Relaxed structures from a DFT study of interstitial H in amorphous Ga-Zn oxide (Ga:Zn = 1:1)

They can include metastable forms and reference structures, such as a clean host or a free molecule. Learned potentials proposed many of the starting structures, and made any amorphous part.

A periodic cell (Ga36HO90Zn36, charge -1), relaxed in r2SCAN:
163
Lattice="12.5286 0 0 0 12.5286 0 0 0 12.5286" pbc="T T T"
O 8.857 9.889 0.087
O 2.347 2.565 0.269
Zn 9.12 4.683 0.257
O 1.658 8.809 0.344
Ga 2.842 7.362 0.412
O 4.386 0.514 0.456
O 7.416 1.155 0.48
Ga 11.752 3.071 0.528
O 9.891 2.83 0.615
O 3.275 5.425 0.61
O 4.377 8.464 0.762
O 11.438 7.894 0.895
O 5.359 3.671 1.047
O 12.519 4.797 0.962
O 12.166 10.559 0.996
H 10.21 5.655 1.408
Ga 6.813 6.438 1.496
Ga 0.365 8.9 1.608
Ga 7.915 9.639 1.649
Zn 9.052 1.415 1.77
Zn 6.28 2.233 1.822
O 7.841 4.941 1.757
O 8.006 7.776 1.793
O 12.328 1.968 1.875
Zn 11.996 12.307 1.855
Zn 9.889 7.121 1.964
O 6.169 10.182 2.142
O 10.032 12.387 2.092
Ga 4.223 4.678 2.155
O 1.85 7.001 2.182
Ga 4.382 9.636 2.156
Zn 1.722 2.278 2.287
Zn 4.172 0.177 2.425
Ga 1.165 5.313 2.359
O 3.262 11.021 2.423
O 5.32 6.287 2.57
O 2.49 4.109 2.774
O 5.994 0.639 2.967
O 7.923 2.462 3.063
O 8.669 10.127 3.248
O 3.087 1.449 3.349
Ga 8.432 4.249 3.372
O 0.709 9.156 3.418
Zn 11.213 2.665 3.479
O 0.547 12.271 3.46
O 5.098 3.776 3.667
O 10.215 4.239 3.666
Zn 1.822 10.9 3.733
Zn 6.553 11.216 3.718
O 10.368 7.528 3.788
O 3.993 8.712 3.784
Ga 9.649 11.727 3.785
Ga 5.362 7.487 3.968
Zn 2.092 7.827 3.963
O 0.4 5.353 4.067
Ga 7.014 1.419 4.399
Zn 8.739 8.47 4.389
O 10.574 0.987 4.513
O 0.369 2.487 4.52
Ga 3.93 2.548 4.513
Zn 11.586 8.974 4.469
Zn 11.064 5.834 4.564
O 6.803 8.328 4.614
O 7.991 12.313 4.632
O 7.604 5.22 4.717
Ga 12.423 0.717 4.829
O 10.741 10.662 4.837
Ga 5.822 4.841 4.992
Ga 1.193 4.02 5.106
O 4.701 6.308 5.22
O 5.324 1.667 5.43
O 5.56 11.183 5.415
O 2.928 3.647 5.551
Zn 4.193 9.829 5.553
O 2.428 10.58 5.556
O 7.808 2.353 5.872
O 2.227 7.578 5.889
Zn 9.551 1.595 6.126
O 11.953 7.98 6.144
Zn 4.595 0.041 6.325
O 10.489 5.466 6.413
Zn 8.569 5.805 6.442
O 8.958 7.863 6.359
Zn 6.87 8.202 6.546
Zn 7.449 11.693 6.48
O 0.007 12.505 6.524
O 5.588 4.061 6.597
Zn 10.813 11.259 6.625
Ga 3.774 6.998 6.693
O 2.822 0.52 6.794
O 0.833 4.391 6.89
Ga 1.627 11.509 6.944
Ga 6.338 2.39 7.019
O 4.726 8.56 7.014
O 10.899 2.549 7.114
Ga 0.988 8.312 7.08
O 9.297 12.405 7.166
Ga 11.553 4.245 7.269
Ga 10.529 7.987 7.299
Zn 2.816 4.099 7.449
O 6.891 6.399 7.381
O 7.163 9.953 7.476
O 0.559 10.065 7.55
O 6.34 0.544 7.588
Zn 11.934 1.231 7.968
O 3.822 5.715 8
O 10.344 9.845 7.963
Ga 5.669 5.121 8.148
O 3.752 2.633 8.358
Ga 2.481 1.281 8.49
Zn 5.438 9.377 8.614
Ga 8.621 9.897 8.602
O 1.393 7.642 8.713
O 6.361 3.248 8.778
O 1.837 11.961 8.841
O 8.882 5.286 8.94
O 4.884 11.22 8.934
O 0.868 2.041 9.003
O 10.959 7.336 8.96
Zn 9.445 0.341 9.071
O 11.707 4.503 9.117
Zn 12.02 10.641 9.086
Zn 7.704 6.84 9.231
Ga 6.43 12.23 9.245
O 11.393 12.482 9.404
Zn 8.176 3.608 9.535
O 8.075 11.417 9.629
Ga 10.476 5.744 9.72
Ga 4.918 2.374 9.798
O 6.067 5.838 9.818
O 8.34 8.544 9.802
Ga 3.327 11.588 9.834
O 9.074 1.96 9.915
Zn 2.066 6.329 9.921
Ga 0.445 3.557 10.025
Zn 12.496 8.089 10.032
O 3.421 0.96 10.296
O 2.009 4.407 10.384
O 5.666 8.707 10.412
O 6.085 1.027 10.491
Zn 0.015 0.738 10.743
O 12.066 9.814 10.83
Ga 5.181 7.007 10.913
O 4.616 3.695 11.043
O 3.389 7.087 11.118
Zn 7.567 9.773 11.148
O 0.469 6.638 11.191
O 3.031 10.554 11.227
O 12.174 2.591 11.359
O 7.742 3.881 11.529
O 10.347 5.632 11.544
Zn 8.543 2.03 11.695
Zn 4.635 9.741 11.793
O 6.17 10.968 11.799
Ga 2.981 4.058 11.928
Zn 1.181 10.502 11.949
O 1.201 -0.001 12.036
Ga 6.064 4.372 11.994
Ga 2.799 0.92 12.108
Ga 6.035 0.187 12.215
O 6.134 6.217 12.337
Zn 10.761 9.771 12.377
Ga 11.815 6.28 12.491

A periodic cell (Ga36HO90Zn36, charge -1), relaxed in HSE06:
163
Lattice="12.5286 0 0 0 12.5286 0 0 0 12.5286" pbc="T T T"
O 8.86 9.906 0.095
Zn 9.119 4.673 0.246
O 2.361 2.557 0.253
O 4.387 0.51 0.444
Ga 2.852 7.364 0.433
O 1.659 8.801 0.36
O 7.411 1.144 0.468
Ga 11.754 3.076 0.536
O 9.895 2.822 0.613
O 3.287 5.421 0.605
O 4.374 8.476 0.768
O 11.438 7.907 0.902
O 5.374 3.678 1.049
O 12.523 4.799 0.971
O 12.171 10.568 0.996
H 10.251 5.665 1.415
Ga 6.819 6.44 1.481
Ga 0.36 8.916 1.606
Ga 7.916 9.643 1.65
Zn 9.039 1.407 1.76
Zn 6.287 2.226 1.81
O 7.865 4.963 1.754
O 8.004 7.783 1.766
O 12.336 1.982 1.882
Zn 11.989 12.304 1.876
Zn 9.884 7.137 1.966
Ga 4.232 4.683 2.146
O 6.174 10.183 2.142
O 10.031 12.393 2.111
O 1.877 6.985 2.193
Ga 4.392 9.639 2.161
Zn 1.743 2.291 2.254
Zn 4.169 0.184 2.413
Ga 1.173 5.309 2.365
O 3.278 11.019 2.44
O 5.334 6.29 2.561
O 2.502 4.108 2.755
O 5.991 0.644 2.968
O 7.917 2.465 3.059
O 8.665 10.129 3.246
O 3.089 1.456 3.338
Ga 8.433 4.247 3.364
O 0.71 9.151 3.413
Zn 11.224 2.662 3.496
O 0.537 12.261 3.477
O 10.212 4.231 3.648
O 5.095 3.788 3.664
Zn 1.828 10.904 3.739
Zn 6.548 11.229 3.713
O 10.372 7.526 3.794
O 4.01 8.708 3.781
Ga 9.642 11.724 3.793
Ga 5.372 7.482 3.96
Zn 2.104 7.835 3.962
O 0.404 5.33 4.065
Ga 7.012 1.423 4.395
Zn 8.75 8.479 4.397
O 10.573 0.98 4.524
Ga 3.928 2.56 4.495
Zn 11.596 8.967 4.478
O 0.357 2.475 4.552
Zn 11.062 5.818 4.554
O 6.815 8.306 4.608
O 7.987 12.318 4.627
O 7.605 5.203 4.713
Ga 12.415 0.709 4.839
O 10.722 10.648 4.841
Ga 5.825 4.84 4.989
Ga 1.183 4.006 5.117
O 4.713 6.31 5.211
O 5.319 1.68 5.418
O 5.552 11.192 5.408
O 2.922 3.646 5.536
Zn 4.196 9.828 5.55
O 2.438 10.595 5.562
O 7.802 2.341 5.87
O 2.233 7.589 5.897
Zn 9.55 1.592 6.137
O 11.956 7.992 6.164
Zn 4.587 0.058 6.31
O 10.492 5.442 6.403
Zn 8.576 5.81 6.432
O 8.968 7.864 6.367
Zn 6.873 8.197 6.539
Zn 7.435 11.7 6.477
O 0.002 12.493 6.528
O 5.596 4.062 6.593
Zn 10.795 11.26 6.622
Ga 3.783 7.001 6.678
O 2.816 0.519 6.809
O 0.829 4.372 6.895
Ga 1.626 11.508 6.949
Ga 6.334 2.39 7.01
O 4.733 8.555 7.005
O 10.894 2.545 7.134
Ga 0.993 8.308 7.095
O 9.286 12.403 7.17
Ga 11.552 4.238 7.276
Ga 10.531 8.002 7.309
Zn 2.83 4.101 7.433
O 6.901 6.397 7.384
O 7.163 9.951 7.468
O 6.323 0.549 7.584
O 0.578 10.061 7.565
Zn 11.947 1.229 7.969
O 3.837 5.716 7.972
O 10.338 9.851 7.971
Ga 5.673 5.127 8.138
O 3.74 2.635 8.368
Ga 2.48 1.279 8.499
Zn 5.436 9.38 8.609
Ga 8.611 9.897 8.596
O 1.376 7.632 8.723
O 6.354 3.246 8.766
O 1.837 11.962 8.842
O 4.879 11.218 8.936
O 0.87 2.039 9.021
O 8.885 5.28 8.959
O 10.938 7.333 8.963
Zn 9.445 0.33 9.079
O 11.71 4.506 9.121
Zn 12.029 10.654 9.091
Zn 7.705 6.83 9.239
Ga 6.418 12.232 9.235
O 11.392 12.488 9.408
Zn 8.165 3.601 9.534
O 8.059 11.416 9.617
Ga 10.477 5.74 9.728
Ga 4.92 2.38 9.79
O 6.055 5.834 9.812
O 8.322 8.553 9.795
Ga 3.323 11.584 9.829
O 9.053 1.948 9.912
Ga 0.445 3.562 10.031
Zn 2.037 6.347 9.968
Zn 12.472 8.082 10.034
O 3.423 0.951 10.287
O 1.998 4.416 10.4
O 5.649 8.692 10.4
O 6.071 1.022 10.48
Zn 0.02 0.755 10.743
O 12.069 9.814 10.827
Ga 5.173 7 10.907
O 4.617 3.683 11.049
O 3.388 7.087 11.138
Zn 7.582 9.793 11.149
O 0.432 6.637 11.203
O 3.033 10.55 11.218
O 12.176 2.604 11.368
O 7.731 3.875 11.53
O 10.339 5.636 11.549
Zn 8.547 2.037 11.695
Zn 4.636 9.731 11.778
O 6.168 10.967 11.794
Ga 2.985 4.059 11.926
Zn 1.188 10.495 11.945
Ga 6.059 4.373 11.992
O 1.213 12.527 12.019
Ga 2.805 0.914 12.092
Ga 6.03 0.183 12.199
O 6.134 6.214 12.328
Zn 10.767 9.777 12.377
Ga 11.795 6.279 12.514

A periodic cell (Ga36HO90Zn36, charge +1), relaxed in r2SCAN:
163
Lattice="12.5286 0 0 0 12.5286 0 0 0 12.5286" pbc="T T T"
O 8.787 10.023 0.011
Zn 9.163 4.579 0.081
Ga 11.997 6.286 0.094
O 2.335 2.571 0.242
Ga 2.638 7.262 0.254
O 4.346 0.515 0.459
O 7.379 1.116 0.464
Ga 11.755 3.027 0.547
O 3.358 5.426 0.545
O 9.898 2.819 0.6
O 4.197 8.426 0.694
O 1.652 9.147 0.65
O 5.611 3.849 1.045
O 11.942 10.542 1.025
O 12.452 4.756 1.089
O 11.352 7.703 1.13
H 2.244 9.746 1.157
Ga 6.92 6.455 1.446
Ga 7.872 9.76 1.586
Zn 9.009 1.442 1.743
O 7.952 7.92 1.688
Ga 0.102 8.947 1.724
Zn 6.227 2.227 1.762
O 8.454 5.373 1.764
O 12.345 1.922 1.887
Zn 11.941 12.331 1.877
Ga 4.297 4.712 2.096
O 1.779 6.986 2.09
Zn 9.707 7.186 2.091
Ga 4.401 9.535 2.137
O 6.109 10.222 2.103
O 9.99 12.433 2.115
Zn 1.751 2.277 2.24
O 3.188 10.898 2.329
Zn 4.144 0.084 2.405
Ga 1.187 5.282 2.422
O 5.471 6.268 2.557
O 2.557 4.099 2.704
O 5.963 0.673 2.928
O 7.899 2.563 2.998
O 8.574 10.21 3.218
O 3.065 1.385 3.317
Ga 8.543 4.286 3.349
Zn 11.225 2.613 3.498
O 0.651 9.118 3.479
O 0.471 12.169 3.493
O 5.102 3.752 3.62
O 10.321 4.252 3.643
Zn 6.554 11.229 3.702
O 4.03 8.639 3.767
Zn 1.821 10.875 3.754
Ga 9.611 11.758 3.802
O 10.317 7.497 3.879
Zn 2.096 7.796 3.908
Ga 5.463 7.468 3.965
O 0.457 5.353 4.131
Ga 6.993 1.471 4.352
Ga 3.912 2.531 4.441
O 0.371 2.436 4.545
Zn 8.804 8.653 4.503
O 10.572 0.942 4.555
Zn 11.116 5.835 4.64
Zn 11.585 8.927 4.593
O 7.957 12.373 4.625
O 7.623 5.215 4.66
O 6.868 8.332 4.651
Ga 12.427 0.673 4.859
O 10.534 10.527 4.888
Ga 5.852 4.784 4.958
Ga 1.161 3.97 5.16
O 4.76 6.275 5.184
O 5.302 1.669 5.395
O 5.534 11.18 5.379
O 2.923 3.63 5.499
Zn 4.21 9.791 5.538
O 2.443 10.547 5.55
O 7.79 2.381 5.843
O 2.235 7.528 5.859
Zn 9.517 1.589 6.15
O 11.948 7.906 6.23
Zn 4.549 0.042 6.265
Zn 8.584 5.843 6.372
O 10.48 5.423 6.459
O 8.991 7.87 6.473
Zn 7.403 11.699 6.454
O 12.5 12.41 6.538
O 5.555 4.048 6.583
Ga 3.802 6.955 6.622
Zn 6.885 8.169 6.578
Zn 10.75 11.247 6.628
O 2.781 0.492 6.781
O 0.831 4.317 6.946
Ga 6.316 2.37 6.991
O 4.738 8.51 6.993
Ga 1.622 11.448 6.955
Ga 1.022 8.228 7.099
O 10.881 2.509 7.162
O 9.251 12.39 7.17
Ga 11.539 4.205 7.325
Zn 2.865 4.015 7.386
O 6.922 6.346 7.405
Ga 10.562 7.97 7.439
O 7.144 9.953 7.458
O 6.297 0.538 7.568
O 0.636 9.969 7.609
Zn 11.922 1.168 7.978
O 3.808 5.691 7.989
O 10.359 9.842 8.013
Ga 5.702 5.076 8.152
O 3.746 2.591 8.365
Ga 2.463 1.24 8.485
Zn 5.42 9.375 8.579
Ga 8.601 9.882 8.584
O 1.425 7.507 8.725
O 6.373 3.234 8.764
O 1.803 11.946 8.841
O 4.849 11.199 8.931
O 0.855 2.009 9.018
Zn 9.436 0.286 9.076
O 8.906 5.3 9.102
O 11.076 7.349 9.116
Zn 12.021 10.574 9.086
O 11.707 4.516 9.17
Zn 7.696 6.821 9.249
Ga 6.399 12.209 9.215
O 11.384 12.418 9.427
Zn 8.223 3.56 9.483
Zn 2.497 6.21 9.586
O 8.035 11.392 9.624
Ga 4.922 2.331 9.789
Ga 10.503 5.763 9.813
O 8.345 8.525 9.785
Ga 3.289 11.545 9.829
O 9.102 1.924 9.905
O 6.028 5.782 9.852
Ga 0.466 3.541 10.012
Zn 0.206 7.989 10.15
O 3.408 0.912 10.298
O 1.969 4.485 10.403
O 5.685 8.732 10.389
O 6.088 1.003 10.482
Zn 12.505 0.76 10.734
Ga 5.232 7.052 10.946
O 12.078 9.735 10.856
O 3.435 7.091 11.02
O 4.608 3.628 11.059
Zn 7.489 9.767 11.094
O 2.914 10.46 11.173
O 12.2 2.606 11.372
O 7.752 3.838 11.488
Zn 8.432 1.924 11.626
O 10.532 5.66 11.676
O 0.889 6.975 11.748
Ga 6.078 4.437 11.847
Zn 4.558 9.717 11.763
O 6.081 10.939 11.803
Ga 2.973 4.059 11.904
Zn 1.05 10.593 11.865
O 1.151 0.017 12.062
Ga 2.769 0.92 12.092
Ga 5.982 0.154 12.207
Zn 10.639 9.929 12.245
O 6.268 6.257 12.292

A periodic cell (Ga36HO90Zn36, charge +1), relaxed in HSE06:
163
Lattice="12.5286 0 0 0 12.5286 0 0 0 12.5286" pbc="T T T"
O 8.784 10.024 0.016
Zn 9.169 4.586 0.081
Ga 12.009 6.287 0.104
O 2.348 2.569 0.221
Ga 2.646 7.258 0.259
O 4.346 0.511 0.446
O 7.372 1.115 0.452
Ga 11.755 3.031 0.549
O 3.36 5.421 0.543
O 9.899 2.815 0.593
O 4.187 8.43 0.693
O 1.654 9.167 0.676
O 5.598 3.836 1.045
O 11.928 10.541 1.034
O 12.458 4.757 1.092
O 11.366 7.695 1.145
H 2.239 9.764 1.188
Ga 6.923 6.458 1.439
Ga 7.866 9.755 1.586
Zn 8.993 1.435 1.734
O 7.958 7.918 1.672
Ga 0.101 8.956 1.724
Zn 6.23 2.216 1.76
O 8.444 5.371 1.761
O 12.349 1.935 1.888
Zn 11.929 12.327 1.898
Ga 4.3 4.716 2.091
O 1.793 6.978 2.094
Zn 9.71 7.195 2.095
Ga 4.398 9.529 2.136
O 6.104 10.208 2.102
O 9.984 12.441 2.134
Zn 1.766 2.287 2.21
O 3.187 10.888 2.332
Zn 4.136 0.082 2.391
Ga 1.193 5.281 2.424
O 5.478 6.271 2.551
O 2.563 4.102 2.69
O 5.958 0.667 2.932
O 7.892 2.559 2.998
O 8.557 10.216 3.215
O 3.069 1.393 3.3
Ga 8.535 4.281 3.341
Zn 11.234 2.611 3.509
O 0.645 9.113 3.478
O 0.464 12.166 3.506
O 5.098 3.765 3.619
O 10.309 4.241 3.621
Zn 6.551 11.231 3.697
O 4.042 8.633 3.765
Zn 1.819 10.876 3.76
Ga 9.598 11.756 3.809
O 10.313 7.493 3.885
Zn 2.101 7.803 3.907
Ga 5.468 7.462 3.962
O 0.456 5.33 4.125
Ga 6.988 1.468 4.351
Ga 3.912 2.538 4.422
Zn 8.809 8.663 4.509
O 10.569 0.934 4.565
O 0.358 2.425 4.571
Zn 11.109 5.813 4.626
O 6.879 8.309 4.647
Zn 11.586 8.916 4.603
O 7.952 12.375 4.625
O 7.622 5.198 4.658
Ga 12.418 0.666 4.867
O 10.51 10.511 4.887
Ga 5.852 4.782 4.96
Ga 1.154 3.956 5.164
O 4.767 6.277 5.183
O 5.297 1.68 5.384
O 5.526 11.185 5.374
O 2.917 3.622 5.482
Zn 4.21 9.79 5.539
O 2.45 10.562 5.556
O 7.782 2.371 5.843
O 2.239 7.538 5.867
Zn 9.515 1.586 6.16
Zn 4.545 0.056 6.255
O 11.95 7.921 6.254
O 10.484 5.394 6.443
Zn 8.594 5.847 6.363
O 9.002 7.869 6.49
Zn 7.389 11.706 6.454
O 12.494 12.399 6.54
O 5.553 4.05 6.582
Ga 3.807 6.959 6.615
Zn 6.889 8.164 6.574
Zn 10.731 11.247 6.621
O 2.778 0.49 6.796
O 0.831 4.3 6.945
Ga 6.312 2.373 6.984
O 4.743 8.507 6.992
Ga 1.621 11.45 6.96
Ga 1.027 8.229 7.112
O 10.879 2.504 7.177
O 9.24 12.388 7.175
Ga 11.541 4.196 7.327
Zn 2.885 4.013 7.365
O 6.932 6.341 7.403
Ga 10.566 7.988 7.456
O 7.144 9.949 7.452
O 6.28 0.546 7.566
O 0.652 9.969 7.623
Zn 11.935 1.166 7.978
O 3.814 5.695 7.976
O 10.353 9.852 8.021
Ga 5.707 5.084 8.145
O 3.737 2.593 8.375
Ga 2.464 1.239 8.493
Zn 5.423 9.379 8.58
Ga 8.593 9.886 8.578
O 1.425 7.505 8.731
O 6.369 3.24 8.753
O 1.804 11.948 8.841
O 4.847 11.197 8.934
O 0.859 2.009 9.03
Zn 9.434 0.281 9.084
O 8.918 5.299 9.122
O 11.077 7.35 9.124
Zn 12.023 10.585 9.089
O 11.715 4.519 9.168
Zn 7.705 6.815 9.248
Ga 6.387 12.215 9.208
O 11.381 12.426 9.43
Zn 8.214 3.562 9.487
Zn 2.508 6.213 9.584
O 8.018 11.393 9.612
Ga 4.927 2.343 9.78
O 6.029 5.791 9.841
Ga 10.515 5.761 9.817
O 8.336 8.533 9.774
Ga 3.287 11.543 9.822
O 9.078 1.918 9.902
Ga 0.468 3.545 10.013
Zn 0.212 7.99 10.159
O 3.408 0.904 10.289
O 1.965 4.491 10.41
O 5.683 8.723 10.389
O 6.072 1.003 10.471
Zn 12.512 0.775 10.732
Ga 5.237 7.046 10.942
O 12.085 9.743 10.857
O 3.444 7.081 11.027
O 4.614 3.631 11.055
Zn 7.493 9.779 11.091
O 2.918 10.456 11.159
O 12.202 2.618 11.376
O 7.75 3.848 11.496
Zn 8.451 1.948 11.638
O 10.55 5.663 11.679
O 0.896 6.988 11.767
Zn 4.558 9.711 11.752
O 6.078 10.943 11.8
Ga 2.979 4.063 11.897
Ga 6.076 4.429 11.862
Zn 1.065 10.591 11.868
O 1.162 0.017 12.046
Ga 2.775 0.918 12.077
Ga 5.979 0.156 12.19
Zn 10.64 9.942 12.243
O 6.261 6.247 12.292

A periodic cell (Ga36HO90Zn36, charge +1), relaxed in r2SCAN:
163
Lattice="12.5286 0 0 0 12.5286 0 0 0 12.5286" pbc="T T T"
Ga 11.913 6.259 0.038
Zn 10.69 9.852 0.047
Zn 9.115 4.578 0.096
Ga 2.577 7.361 0.101
O 8.835 9.982 0.074
O 2.384 2.682 0.268
O 1.519 8.958 0.29
Zn 1.865 10.856 0.347
O 4.458 0.636 0.484
O 7.415 1.164 0.477
O 3.298 5.528 0.518
O 9.881 2.813 0.587
Ga 11.739 3.012 0.554
O 4.189 8.419 0.656
O 5.57 3.886 1.036
O 11.311 7.729 1.046
O 12.361 4.762 1.096
O 12.099 10.511 1.143
Ga 6.874 6.474 1.431
Ga 7.742 9.794 1.557
Zn 6.189 2.247 1.746
O 7.885 7.95 1.694
Ga 0.301 8.767 1.659
Zn 8.997 1.442 1.765
O 8.41 5.393 1.754
O 12.336 1.944 1.919
Zn 9.667 7.243 2.041
Zn 11.946 12.311 1.952
Ga 4.248 4.769 2.067
O 1.594 7.059 2.071
Ga 4.241 9.562 2.071
O 5.978 10.206 2.147
O 9.997 12.435 2.127
Zn 1.739 2.333 2.226
O 3.042 10.985 2.175
Zn 4.149 0.123 2.403
Ga 1.103 5.318 2.402
O 5.425 6.308 2.544
O 2.513 4.183 2.691
O 5.963 0.679 2.932
O 7.875 2.579 2.995
O 8.474 10.26 3.188
O 3.063 1.438 3.286
Ga 8.518 4.303 3.337
Zn 11.207 2.613 3.522
O 0.667 9.13 3.462
O 5.071 3.8 3.599
O 10.294 4.252 3.631
O 0.467 12.209 3.566
O 3.944 8.689 3.727
Zn 6.529 11.199 3.729
O 10.282 7.512 3.835
Zn 1.762 10.858 3.761
Ga 9.572 11.763 3.806
Ga 5.412 7.545 3.919
Zn 2.053 7.782 3.922
O 0.417 5.37 4.134
Ga 6.982 1.48 4.349
Ga 3.905 2.573 4.428
Zn 8.77 8.685 4.469
Zn 11.565 8.939 4.505
O 10.553 0.932 4.584
O 0.331 2.46 4.601
O 7.613 5.238 4.649
Zn 11.069 5.843 4.619
O 6.821 8.388 4.632
O 7.937 12.383 4.651
Ga 12.408 0.699 4.932
Ga 5.832 4.836 4.928
O 10.453 10.491 4.879
Ga 1.14 4.002 5.165
O 4.754 6.334 5.159
O 5.278 1.689 5.386
O 5.488 11.188 5.389
O 2.905 3.657 5.487
Zn 4.171 9.8 5.551
O 2.4 10.534 5.555
O 7.782 2.378 5.848
O 2.231 7.517 5.845
Zn 9.499 1.573 6.183
O 11.938 7.95 6.176
Zn 4.526 0.066 6.258
Zn 8.571 5.832 6.372
O 8.973 7.873 6.432
O 10.477 5.409 6.452
Zn 7.399 11.709 6.46
O 5.566 4.076 6.552
Ga 3.799 6.963 6.617
Zn 6.863 8.176 6.55
Zn 10.746 11.214 6.617
O 12.479 12.378 6.591
O 2.749 0.47 6.791
Ga 6.29 2.386 6.973
O 0.822 4.324 6.959
O 4.713 8.53 7.006
Ga 1.622 11.429 6.995
Ga 1.01 8.226 7.06
O 10.89 2.468 7.185
O 9.27 12.368 7.21
Ga 11.53 4.176 7.326
Zn 2.847 4 7.387
O 6.906 6.369 7.382
Ga 10.548 7.947 7.38
O 7.147 9.958 7.441
O 6.292 0.543 7.553
O 0.674 9.946 7.676
O 3.811 5.679 7.959
O 10.39 9.817 8.02
Zn 11.898 1.127 8.057
Ga 5.699 5.085 8.129
O 3.769 2.565 8.313
Ga 2.469 1.235 8.491
Ga 8.616 9.868 8.547
O 1.4 7.422 8.64
Zn 5.43 9.393 8.581
O 6.35 3.231 8.746
O 1.869 11.919 8.908
O 0.855 1.964 9.032
O 8.854 5.248 9.03
O 11.016 7.257 9.036
O 4.882 11.208 8.999
Zn 9.484 0.24 9.127
Zn 12.05 10.526 9.138
O 11.676 4.451 9.187
Zn 7.692 6.815 9.227
Ga 6.436 12.229 9.198
Zn 8.192 3.511 9.468
Zn 2.486 6.154 9.523
O 11.439 12.355 9.54
O 8.052 11.369 9.62
Ga 4.913 2.34 9.786
Ga 10.438 5.687 9.778
O 6.026 5.799 9.825
O 8.375 8.509 9.75
O 9.107 1.897 9.9
Ga 3.345 11.599 9.927
Ga 0.454 3.49 10.027
Zn 0.131 7.74 10.043
O 3.423 0.999 10.313
O 2.002 4.41 10.31
O 5.737 8.743 10.387
O 6.095 0.992 10.483
Zn 0.092 0.642 10.85
O 3.419 7.111 10.915
Ga 5.22 7.066 10.912
O 12.01 9.508 10.875
O 4.601 3.663 11.035
Zn 7.629 9.769 11.084
O 12.246 2.532 11.407
H 0.28 9.575 11.444
O 7.736 3.832 11.469
O 3.225 10.744 11.459
Zn 8.509 1.948 11.65
O 10.434 5.643 11.638
O 0.811 6.712 11.572
Ga 6.072 4.445 11.838
Zn 4.767 9.728 11.816
Ga 2.966 4.154 11.871
O 6.299 10.921 11.976
Ga 2.883 1.06 12.125
Ga 6.062 0.158 12.214
O 1.303 0.092 12.253
O 6.244 6.269 12.268
